Relaxed crystal structures

TlInTe2 (I4/mcm), relaxed in r2SCANh:
{"group": "I4/mcm", "cell": {"a": 8.648, "c": 7.277}, "sites": [["Tl", "4a", 0, 0, 0.25], ["In", "4b", 0, 0.5, 0.25], ["Te", "8h", 0.1763, 0.6763, 0]]}
